Relaxed structures: P4/nmm LaSF(001) on Fm-3m NaCl(100)

1 cell of LaSF(001) on 1 of NaCl(100), with [010] along [011]; the film is strained by −2.8% and −2.8% in the plane and +3.1% along its normal. The learned potential PET-MAD placed the film on the substrate, for up to three pairs of terminations. DFT then relaxed up to 6 Å on each side of the interface, with the rest of the substrate held and the rest of the film rigid, and the same atoms of each slab alone.

The interface (7 Cl, 6 F, 6 La, 7 Na and 6 S atoms), relaxed in r2SCAN+rVV10:
32
Lattice="3.9255 0 0 0 3.9255 0 0 0 51.84" pbc="T T F"
Cl 1.966 1.96 6.551
Na 0.003 3.925 6.657
Na 1.974 1.968 9.365
Cl 0.003 3.925 9.396
Na 0 0 12.163
Cl 1.963 1.963 12.163
Cl 0 0 14.939
Na 1.963 1.963 14.939
Na 0 0 17.715
Cl 1.963 1.963 17.715
Cl 0.011 0.001 20.477
Na 1.974 1.966 20.511
Na 0.043 0.004 23.201
Cl 1.998 1.964 23.349
S 0.04 3.924 25.879
La 2.002 1.96 26.735
F 0.049 1.963 28.378
F 2.007 3.923 28.378
La 0.05 3.925 30.015
S 2.014 1.962 30.895
S 0.051 3.924 33.009
La 2.014 1.962 33.893
F 0.051 1.962 35.526
F 2.014 3.925 35.529
La 0.051 3.924 37.162
S 2.014 1.962 38.045
S 0.051 3.924 40.159
La 2.012 1.96 41.042
F 0.055 1.961 42.688
F 2.014 3.923 42.69
La 0.049 3.924 44.347
S 2.012 1.966 45.303

The strained slab of P4/nmm LaSF(001) alone (6 F, 6 La and 6 S atoms), relaxed in r2SCAN+rVV10:
18
Lattice="3.9255 0 0 0 3.9255 0 0 0 33.6" pbc="T T F"
S 0.066 3.925 7.046
La 2.029 1.962 8.008
F 0.066 1.962 9.646
F 2.029 3.925 9.646
La 0.066 3.925 11.285
S 2.028 1.962 12.169
S 0.065 3.925 14.283
La 2.028 1.962 15.167
F 2.028 0 16.803
F 0.065 1.962 16.8
La 0.065 3.925 18.436
S 2.028 1.962 19.319
S 0.065 3.925 21.433
La 2.026 1.96 22.316
F 0.069 1.961 23.962
F 2.028 3.923 23.964
La 0.062 3.924 25.621
S 2.026 1.967 26.577
